Relaxed surfaces of Sr6Nb7O21 (R-3)

Miller indices refer to the conventional cell with roughly a = 15.1 Å, c = 7.0 Å. A slab's termination, or an adsorbate's site, needn't be the most stable one. Unless it was free, the lattice is the bulk crystal's, which may come from another functional.

A (21-31) slab (21 Nb, 63 O and 18 Sr atoms), relaxed in r2SCAN+rVV10 with the first 34 atoms held:
102
Lattice="8.958 0 0 1.793 12.5394 0 0 0 25.544" pbc="T T F"
Sr 8.054 2.684 11.706
Sr 4.497 4.524 11.748
Sr 2.736 9.835 11.75
Sr 2.697 0.896 11.805
O 5.375 1.79 11.755
O 1.792 3.618 11.759
O 7.204 5.314 11.758
Sr 9.808 6.284 11.761
O 3.491 7.156 11.755
O 9.053 8.964 11.755
O 5.34 10.805 11.753
Sr 8.047 11.596 11.762
O 1.794 12.501 11.751
O 7.163 0.877 13.726
O 0.853 1.812 13.678
O 3.62 2.756 13.709
O 6.299 3.563 13.741
Nb 7.161 5.384 13.739
Nb 3.6 7.177 13.747
O 3.557 11.59 13.722
O 6.306 12.523 13.699
Nb 0.022 0 13.766
Nb 5.361 1.776 13.769
Nb 1.799 3.569 13.777
O 8.959 4.476 13.758
O 2.662 5.39 13.775
O 5.34 6.196 13.807
O 8.108 7.141 13.838
O 1.797 8.076 13.79
O 4.447 8.969 13.817
Nb 8.938 8.953 13.751
O 7.196 9.902 13.794
Nb 5.377 10.746 13.758
O 9.856 10.746 13.758
O 5.06 1.674 7.821
O 2.113 3.68 7.82
O 7.066 5.651 7.807
O 3.517 7.049 7.785
O 9.023 8.998 7.785
O 5.398 10.912 7.791
O 1.851 12.232 7.804
Sr 2.685 0.866 7.979
Sr 4.512 4.481 7.958
Sr 0.932 6.236 7.99
Sr 2.626 9.847 7.993
Sr 8.045 11.67 7.982
Sr 6.306 8.022 8.127
O 4.441 8.972 9.646
Nb 8.945 0.01 9.697
Nb 5.381 1.8 9.71
Nb 1.786 3.57 9.705
O 8.987 4.505 9.742
Nb 7.179 5.355 9.709
O 1.804 8.068 9.749
O 7.191 9.893 9.703
O 7.137 0.844 9.761
O 0.953 1.756 9.776
O 6.227 3.597 9.755
O 2.668 5.384 9.845
O 5.342 6.218 9.785
O 8.139 7.142 9.759
Nb 3.605 7.151 9.762
Nb 8.949 8.945 9.769
Nb 5.379 10.742 9.766
O 9.844 10.742 9.835
O 3.58 11.632 9.813
O 3.588 2.696 9.901
O 6.273 12.535 9.867
O 8.92 0.01 15.771
O 5.424 1.798 15.774
O 1.778 3.596 15.776
Sr 4.466 4.42 15.842
O 7.163 5.343 15.764
O 3.59 7.161 15.768
Sr 6.263 8.071 15.802
O 8.95 8.976 15.769
Sr 2.707 9.909 15.832
O 5.393 10.723 15.775
Sr 8.023 11.671 15.849
Sr 8.102 2.659 15.853
Sr 0.906 6.262 15.851
Nb 0.031 0.023 17.67
O 7.17 0.894 17.721
Nb 5.346 1.767 17.674
Nb 1.819 3.531 17.674
O 6.288 3.567 17.729
O 8.971 4.481 17.718
O 2.681 5.377 17.713
Nb 7.178 5.354 17.671
O 5.376 6.255 17.718
Nb 3.588 7.165 17.671
O 8.063 7.163 17.701
O 1.792 8.073 17.719
O 4.489 8.952 17.707
Nb 8.948 8.976 17.672
O 7.157 9.849 17.722
Nb 5.351 10.796 17.663
O 9.841 10.761 17.715
O 0.851 1.817 17.82
O 3.621 2.742 17.805
O 3.551 11.586 17.806
O 6.32 12.513 17.814

A (13-41) slab (28 Nb, 84 O and 24 Sr atoms), relaxed in r2SCAN+rVV10 with the first 51 atoms held:
136
Lattice="9.8126 0 0 1.6326 14.3495 0 0 0 28.6882" pbc="T T F"
O 1.628 0.904 11.999
Sr 6.565 0.892 12.043
Nb 1.641 5.39 12.307
O 2.514 12.603 12.302
O 7.284 12.627 12.325
Sr 6.575 9.905 12.496
O 1.686 9.83 12.58
Nb 0 0 12.746
O 0.816 7.175 12.746
O 5.723 7.175 12.746
O 9.759 4.52 12.913
Sr 4.87 4.444 12.997
O 4.161 1.723 13.168
O 8.931 1.747 13.191
Nb 9.805 8.959 13.186
Sr 4.88 13.458 13.45
O 9.817 13.446 13.494
Nb 8.196 3.529 13.658
O 4.107 10.745 13.656
O 8.947 10.676 13.732
Sr 3.297 8.007 13.929
O 8.178 7.984 13.866
O 7.333 5.301 14.091
O 2.456 5.38 14.115
Nb 8.188 12.488 14.098
O 6.541 2.609 14.344
Nb 6.526 7.079 14.591
O 2.446 14.187 14.573
O 7.382 14.266 14.597
Sr 1.605 11.56 14.759
O 6.536 11.583 14.822
Nb 4.886 1.689 15.03
O 10.607 8.822 15.032
O 5.767 8.891 14.957
O 4.897 6.121 15.195
Sr 9.835 6.109 15.238
O 4.151 3.471 15.498
O 8.921 3.495 15.52
Nb 4.91 10.608 15.503
Sr 8.212 0.773 15.691
O 3.323 0.697 15.775
Nb 3.269 5.217 15.942
O 4.086 12.392 15.942
O 8.992 12.392 15.942
O 3.216 9.737 16.108
Sr 8.14 9.662 16.192
O 7.431 6.94 16.364
O 2.388 6.964 16.386
Nb 3.262 14.177 16.381
Sr 6.517 4.325 16.646
O 1.641 4.313 16.689
O 2.875 10.593 7.306
O 1.32 5.158 7.718
O 5.343 3.575 8.391
Nb 1.523 11.074 8.377
O 10.951 12.925 8.52
Sr 4.856 1.117 8.632
O 9.688 1.283 8.702
Nb 9.705 5.581 8.727
O 9.927 9.849 8.73
O 5.412 12.889 8.82
Sr 4.759 10.123 8.961
O 9.072 7.354 9.059
Nb 8.309 0.208 9.199
O 8.267 4.418 9.219
Sr 3.269 4.653 9.21
O 3.836 7.556 9.253
O 2.729 1.926 9.532
O 8.09 13.64 9.495
O 7.166 1.837 9.623
Nb 8.254 9.133 9.607
O 7.26 10.836 9.849
Sr 3.327 13.864 9.751
Nb 6.465 3.694 9.876
O 2.509 10.805 9.983
O 6.554 8.231 10.158
Nb 6.567 12.657 10.314
O 0.804 5.506 10.421
Sr 1.645 8.214 10.391
O 5.77 5.508 10.451
Sr 9.798 2.781 10.783
Nb 4.889 7.273 10.791
O 4.973 2.861 10.913
O 4.19 0.113 10.971
O 8.89 0.065 10.974
O 4.951 11.7 11.182
Nb 3.266 1.899 11.396
O 8.974 8.994 11.362
O 4.158 9.055 11.468
O 3.293 6.319 11.613
O 2.437 3.657 11.724
Sr 8.048 6.302 11.675
O 7.41 3.663 11.787
Nb 3.28 10.843 11.888
Nb 1.611 8.719 16.792
O 5.706 1.576 16.868
Sr 6.703 13.254 16.909
O 0.836 1.546 17.003
O 1.609 13.23 17.032
O 10.545 10.511 17.21
Nb 9.823 3.349 17.303
O 5.735 10.633 17.304
O 9.747 7.872 17.484
O 4.167 5.143 17.715
O 8.922 5.123 17.729
O 8.102 2.407 17.782
Nb 9.818 12.286 17.875
Sr 3.302 2.392 18.036
Sr 3.204 11.317 18.237
O 9.048 14.1 18.194
Nb 8.075 7.014 18.39
O 4.014 13.906 18.42
O 8.163 11.388 18.464
O 2.327 8.738 18.703
Nb 6.599 1.519 18.805
O 7.431 8.781 18.761
Sr 1.539 5.795 18.902
O 5.848 3.346 19.073
O 0.555 3.278 19.158
O 6.624 5.917 19.163
Nb 6.375 10.78 19.198
Sr 9.728 0.523 19.302
O 4.879 0.612 19.314
O 10.862 12.061 19.423
Nb 4.742 5.048 19.503
Sr 9.881 9.475 19.762
Nb 5.378 13.47 19.769
O 9.253 6.768 19.856
O 4.696 9.875 19.911
O 3.371 3.989 20.033
Sr 8.212 4.099 20.019
O 3.795 6.713 20.134
O 7.743 1.63 20.275
Nb 3.375 8.567 20.287
O 6.302 12.041 20.653
O 2.028 9.008 21.374

A (10-11) slab (14 Nb, 42 O and 12 Sr atoms), relaxed in r2SCAN+rVV10 with the first 24 atoms held:
68
Lattice="8.958 0 0 -3.5837 8.21 0 0 0 27.2103" pbc="T T F"
O 7.138 0.22 11.575
Nb 5.368 4.322 11.64
O 0.869 4.288 11.654
O 5.376 2.342 12.034
Sr -0.943 6.449 12.087
O 3.547 4.433 12.448
O 0.929 0.446 12.481
Nb 5.397 0.384 12.51
O 1.698 6.645 12.936
Sr -0.887 2.494 12.957
O 3.579 0.615 13.358
O 6.315 4.609 13.377
Nb 1.807 4.706 13.392
O 1.792 2.737 13.818
Nb 1.777 0.769 14.245
O 6.227 0.865 14.26
O 0.004 4.86 14.279
Sr 4.47 2.981 14.68
O -1.698 7.039 14.701
Nb -1.813 5.09 15.126
O 0.036 1.042 15.188
O 2.654 5.029 15.156
Sr 0.943 7.236 15.55
O 7.166 3.133 15.603
O 4.454 4.437 7.106
Nb 3.497 3.467 8.262
O 1.746 7.502 8.315
O -1.293 3.534 8.354
O 3.836 1.606 8.511
Sr 6.14 5.634 8.601
Sr 6.572 1.406 9.028
O 1.765 3.902 8.957
O 4.487 7.606 9.116
Nb 0.129 7.834 9.078
O -0.218 5.901 9.49
Nb -0.143 3.906 9.765
O 4.443 4.045 9.82
O -1.781 8.101 9.802
O -0.03 1.978 10.331
Sr 2.69 6.126 10.375
Nb -3.575 8.192 10.685
O 0.795 8.198 10.819
O -1.761 4.123 10.881
O 5.501 6.253 11.169
Sr 2.589 2.128 11.277
Nb 7.127 1.177 15.928
O 2.681 1.205 16.048
O 5.433 5.292 16.145
Sr 1.02 3.372 16.254
O 3.458 7.451 16.46
O 5.316 1.35 16.721
O -0.753 5.473 16.814
Nb 3.57 5.503 16.96
Sr -2.754 7.6 17.25
O 3.622 3.526 17.337
O 1.753 5.605 17.833
O 8.014 1.397 17.932
Nb 3.73 1.605 17.874
O 0.225 7.796 18.17
Nb -0.16 5.893 18.549
O 4.377 6.104 18.577
O 1.848 1.603 18.755
Sr 5.876 4.164 18.797
Sr 2.698 7.994 18.911
Nb 0.155 2.261 19.157
O -1.817 6.298 19.205
O 4.907 1.938 19.285
O -0.386 4.033 19.459

A (40-41) slab (28 Nb, 84 O and 24 Sr atoms), relaxed in r2SCAN+rVV10 with the first 51 atoms held:
136
Lattice="12.6669 0 0 3.7975 12.0843 0 0 0 26.9343" pbc="T T F"
Nb 12.677 10.626 11.29
Sr 8.87 5.188 11.43
O 4.487 11.214 11.439
O 2.512 5.266 11.51
O 10.752 11.189 11.486
Nb 8.85 11.836 11.683
O 3.159 0.281 11.943
O 9.426 0.373 11.861
Sr 5.058 6.327 11.888
O 11.436 6.382 11.898
Nb 1.268 0.931 12.109
O 12.044 1.581 12.276
O 7.564 7.564 12.321
Sr 13.942 7.619 12.33
O 5.777 1.488 12.357
Nb 10.15 2.11 12.535
O 8.248 2.757 12.733
O 3.821 8.679 12.709
O 1.846 2.731 12.78
Sr 10.13 8.757 12.789
Nb 6.324 3.32 12.929
O 10.785 3.928 13.128
O 12.614 9.92 13.142
Sr 6.284 9.973 13.156
O 4.45 3.936 13.25
Nb 2.539 4.499 13.355
O 6.967 5.114 13.579
O 13.301 5.114 13.579
O 8.866 11.156 13.579
Nb 11.396 5.729 13.803
O 9.485 6.291 13.908
O 1.321 0.308 14.016
Sr 7.651 0.255 14.003
O 3.15 6.3 14.03
Nb 7.611 6.908 14.23
Sr 3.805 1.47 14.37
O 10.114 1.548 14.45
O 5.686 7.471 14.425
O 12.089 7.497 14.378
Nb 3.785 8.118 14.623
Sr 12.66 2.609 14.828
O 6.371 2.664 14.837
O 8.158 8.74 14.801
O 14.558 8.647 14.883
Nb 12.667 9.297 15.049
O 10.776 9.947 15.215
O 2.499 3.846 15.261
Sr 8.877 3.901 15.27
O 4.509 9.854 15.297
Nb 8.882 10.476 15.475
O 11.423 4.962 15.648
O 9.495 11.985 7.138
O 0.506 0.601 7.855
O 2.669 6.895 7.917
O 3.079 1.406 7.983
Nb 4.946 1.223 8.08
O 9.56 1.759 8.315
O 11.528 8.1 8.334
O 5.997 2.772 8.448
Sr 4.966 7.77 8.398
Nb 1.2 2.19 8.46
O 12.064 2.929 8.723
Sr 13.915 8.775 8.702
O 7.389 9.15 8.674
O 1.895 4.086 8.83
Sr 10.157 10.12 8.837
Nb 10.139 3.415 8.853
O 8.272 4.156 9.022
O 3.826 9.917 8.98
O 4.525 5.321 9.227
Nb 6.379 4.587 9.261
Sr 6.063 11.247 9.283
O 10.783 5.282 9.449
Nb 2.558 5.791 9.41
O 12.59 11.107 9.402
Sr 11.27 0.261 9.456
O 5.158 0.347 9.745
O 6.901 6.472 9.745
O 13.34 6.482 9.84
Nb 11.407 7.08 9.878
Sr 7.732 1.495 10.119
O 1.31 1.619 10.241
O 9.509 7.685 10.282
Nb 7.62 8.279 10.336
O 3.227 7.575 10.362
O 10.1 2.885 10.688
O 5.693 8.804 10.737
O 12.076 8.758 10.841
Nb 3.769 9.439 10.882
Sr 12.729 4.1 11.029
O 14.558 10.008 10.985
O 6.369 4.032 11.057
O 8.246 10.016 11.122
Sr 4.977 5.012 15.722
O 6.982 11.102 15.716
O 13.241 11.114 15.658
Nb 5.094 11.708 15.891
O 5.674 0.215 16.057
O 7.607 6.145 16.099
Sr 13.887 6.145 16.051
O 12.049 0.221 16.209
Nb 10.148 0.774 16.296
O 1.895 1.472 16.335
O 8.236 1.444 16.428
O 3.701 7.377 16.483
Nb 6.285 2.008 16.791
O 4.402 2.607 16.882
O 10.699 2.577 16.978
O 12.763 8.772 17.021
Sr 6.232 8.784 17.158
Nb 2.474 3.224 17.297
O 13.221 3.688 17.319
Sr 15.298 9.889 17.286
O 6.983 3.785 17.454
O 8.915 9.89 17.497
Nb 11.279 4.444 17.582
Sr 11.471 11.119 17.627
O 3.028 5.046 17.753
O 5.191 11.247 17.777
Nb 7.524 5.637 17.911
O 9.426 4.859 17.97
Sr 3.787 0.27 18.129
O 5.631 6.196 18.079
O 9.979 0.104 18.163
O 12.1 6.113 18.204
Nb 3.776 6.899 18.343
Sr 12.756 1.368 18.437
O 6.51 1.122 18.475
O 14.499 7.565 18.726
Nb 12.618 7.834 18.681
O 2.408 2.16 18.834
Sr 8.803 2.325 18.763
O 8.023 7.408 18.778
O 4.353 8.588 18.77
Nb 9.322 8.772 18.932
O 11.184 9.093 19.347

A (3-1-21) slab (21 Nb, 63 O and 18 Sr atoms), relaxed in r2SCAN+rVV10 with the first 37 atoms held:
102
Lattice="8.958 0 0 -1.793 12.5394 0 0 0 27.9831" pbc="T T F"
O 1.792 8.589 11.736
O 3.583 10.75 11.989
O 7.166 0.371 12.241
Nb 1.813 6.647 12.275
O 6.304 6.715 12.271
O 0.004 2.525 12.554
Sr -0.913 8.836 12.608
O 1.698 4.738 12.855
O 0.922 11.027 12.859
Nb 5.381 10.99 12.864
Sr 4.47 0.689 13.121
O 3.555 6.96 13.172
Nb 1.807 2.823 13.403
O 5.338 9.071 13.363
O 6.315 2.746 13.463
O 7.202 11.288 13.623
Sr 8.015 4.981 13.692
O 1.792 0.897 13.992
O 0.895 7.166 13.992
Nb 5.374 7.166 13.992
Sr 2.734 9.351 14.291
O 3.547 3.045 14.36
O 4.434 11.587 14.52
O 5.411 5.261 14.62
Nb -0.016 11.51 14.58
O 7.194 7.373 14.811
Sr 8.071 1.105 14.862
O 0.869 3.306 15.124
Nb 5.368 3.342 15.12
O 0.093 9.595 15.128
Sr 2.704 5.496 15.375
O 1.786 11.808 15.429
O 5.376 1.422 15.742
O 4.445 7.617 15.712
Nb -0.022 7.685 15.708
O 7.166 3.583 15.994
O -0.001 5.744 16.247
O 8.188 2.129 7.148
O -0.687 9.276 7.881
Nb 0.166 1.258 8.413
Sr 6.775 3.7 8.422
O 4.327 3.32 8.545
O 5.419 9.75 8.758
O 7.111 11.967 8.864
O 1.855 1.929 8.982
O -0.659 5.547 9.067
Sr 0.834 7.824 9.087
Nb 7.202 9.885 9.186
Nb 3.764 5.007 9.361
O 2.652 9.807 9.546
O 5.448 5.834 9.596
Sr 4.466 11.803 9.742
O 8.144 1.932 9.909
Nb 3.633 2.114 9.959
O 7.231 8.095 10.123
O 2.515 6.083 10.386
Sr 0.823 3.972 10.501
O -0.094 10.269 10.461
O 1.777 12.461 10.543
Nb 7.223 6.157 10.557
Sr 4.549 8.384 10.709
O 5.427 1.959 10.774
Nb 1.752 10.537 10.997
O 7.224 4.231 11.168
O 6.25 10.53 11.155
O -0.025 6.429 11.532
Sr -0.843 12.537 11.487
O 2.668 2.243 11.712
Nb 7.127 2.31 11.714
Nb 3.619 12.032 16.263
O -0.867 12.117 16.278
Sr 2.627 1.802 16.492
O 1.809 7.957 16.468
O 4.501 3.805 16.822
O 3.533 10.117 16.833
Nb 0.031 3.834 17.008
O 5.355 12.318 17.179
Sr 6.204 6.028 17.254
O -0.886 8.187 17.446
Nb 3.557 8.194 17.439
O -0.025 1.877 17.457
O 1.892 4.01 17.514
Sr 0.938 10.333 17.496
O 3.479 6.263 17.814
Nb 7.118 12.284 18.025
O 2.598 12.44 18.067
Sr 6.248 2.654 18.294
O 8.049 4.523 18.442
O 5.321 8.461 18.4
Nb 3.473 4.527 18.802
Nb 7.081 9.246 18.821
O 2.473 8.807 18.937
O -0.069 12.508 18.993
O 3.66 2.428 19.181
O 5.258 4.688 19.224
Sr 0.851 6.848 19.169
O 6.4 11.035 19.372
Sr 3.973 10.671 19.53
Nb 3.428 0.593 19.562
O 2.407 5.17 20.088
O -0.706 8.691 20.051
O 2.556 12.242 20.822

A (10-11) slab (28 Nb, 84 O and 24 Sr atoms), relaxed in r2SCAN+rVV10:
136
Lattice="8.958 0 0 -1.7907 16.4199 0 0 0 27.6366" pbc="T T F"
O 5.846 2.361 7.103
O 0.781 3.606 8.315
Nb 5.355 3.594 8.298
O 6.927 12.191 8.304
O 7.384 8.004 8.376
O 1.987 16.281 8.395
O 3.512 3.998 8.543
O 4.283 11.799 8.479
Nb -0.178 11.991 8.511
Sr 6.302 0.342 8.588
Sr 0.927 8.372 8.739
Sr 5.709 9.768 8.846
O 1.103 13.3 8.849
O 6.441 5.053 8.861
Sr 2.173 1.625 8.978
O 8.695 1.062 9.117
Nb 1.756 4.942 9.081
O 3.313 9.177 9.069
Nb 5.284 13.19 9.128
O 3.727 14.343 9.425
O 0.1 6.032 9.505
O 0.216 10.61 9.692
O 6.363 14.82 9.686
O 2.738 6.587 9.788
Nb 7.208 6.753 9.757
Nb 1.834 15.027 9.753
O 5.581 2.516 9.853
O 5.394 7.433 10.292
O 0.017 15.656 10.305
Sr 8.12 3.29 10.366
Sr 2.696 11.421 10.381
Nb 3.556 8.183 10.683
Nb 7.117 16.387 10.66
O 1.801 4.232 10.849
O 5.419 12.546 10.887
O 8.053 8.113 10.983
O 2.654 16.365 10.985
O 7.086 0.607 11.214
O 1.731 8.847 11.23
Sr 4.481 4.946 11.331
O 4.529 9.814 11.447
Sr -0.905 13.187 11.428
O 0.94 1.578 11.494
O 1.815 13.852 11.546
O 7.113 5.602 11.55
Nb 5.392 1.553 11.73
Nb -0.001 9.746 11.736
O 3.638 2.444 11.987
O 7.207 10.629 11.964
Sr 0.902 6.476 12.105
Sr 4.441 14.731 12.121
O 0.872 11.403 12.413
O 7.162 15.316 12.429
Nb 1.808 3.068 12.484
O 6.276 3.15 12.488
O 3.639 7.122 12.458
Nb 5.391 11.277 12.497
Sr 6.205 7.982 12.841
Sr 0.823 16.211 12.861
O 0.044 3.961 12.958
O 3.626 12.149 12.966
Nb 7.214 4.667 13.344
Nb 1.842 12.884 13.34
O 2.693 4.648 13.448
O 5.233 0.702 13.473
O -0.117 8.96 13.492
O 6.304 12.813 13.501
O 5.363 5.443 13.824
O 0.013 13.712 13.813
O 8.031 6.342 14.135
O 5.494 10.195 14.144
O 1.934 2.034 14.164
O 2.683 14.507 14.188
Nb 3.535 6.272 14.297
Nb 7.12 14.488 14.293
O 1.751 7.007 14.671
O 5.333 15.195 14.678
Sr 4.554 2.945 14.776
Sr -0.828 11.173 14.795
Nb -0.015 7.879 15.14
O -0.9 16.005 15.149
O 7.173 3.84 15.207
O 4.504 7.753 15.224
O 1.738 12.034 15.178
Nb 3.568 16.088 15.153
Sr 0.936 4.424 15.515
Sr 4.475 12.68 15.531
O 3.529 0.291 15.649
O 7.127 8.526 15.673
Nb 1.776 1.182 15.906
Nb 5.378 9.409 15.9
O 6.227 1.158 16.142
O 3.562 5.303 16.09
O 7.221 13.554 16.086
Sr 6.282 5.968 16.208
O 0.848 9.342 16.19
Sr 0.895 14.209 16.305
O 0.082 2.129 16.422
O 3.646 10.308 16.407
O 2.723 2.791 16.652
O -0.043 6.609 16.749
O 6.282 11.042 16.654
O 3.576 14.923 16.788
Nb 7.218 2.769 16.977
Nb 1.821 10.973 16.954
O 5.36 3.5 17.331
Sr 2.681 7.735 17.255
O -0.017 11.723 17.344
Sr 6.215 15.866 17.271
O 1.586 0.22 17.783
O 2.639 12.569 17.849
Nb 3.543 4.128 17.883
O 5.161 8.545 17.944
Nb 7.127 12.403 17.88
O 7.972 4.336 17.951
O 5.277 13.124 18.131
O 1.65 4.812 18.212
O 7.431 1.673 18.519
Nb 0.092 5.965 18.508
O 2.064 9.979 18.567
Nb 3.62 14.213 18.555
Sr 4.994 1.11 18.658
O 4.274 5.855 18.788
Sr -0.332 9.387 18.791
O -1.064 14.102 18.775
Sr 4.45 10.783 18.897
Sr 0.865 2.394 19.049
Nb 5.554 7.164 19.126
O 1.865 15.158 19.094
O 3.39 2.875 19.241
O 1.094 7.357 19.157
O 7.408 6.964 19.333
O 6.951 11.151 19.26
O 4.596 15.55 19.322
Nb 0.022 15.561 19.339
O 1.322 0.374 20.533
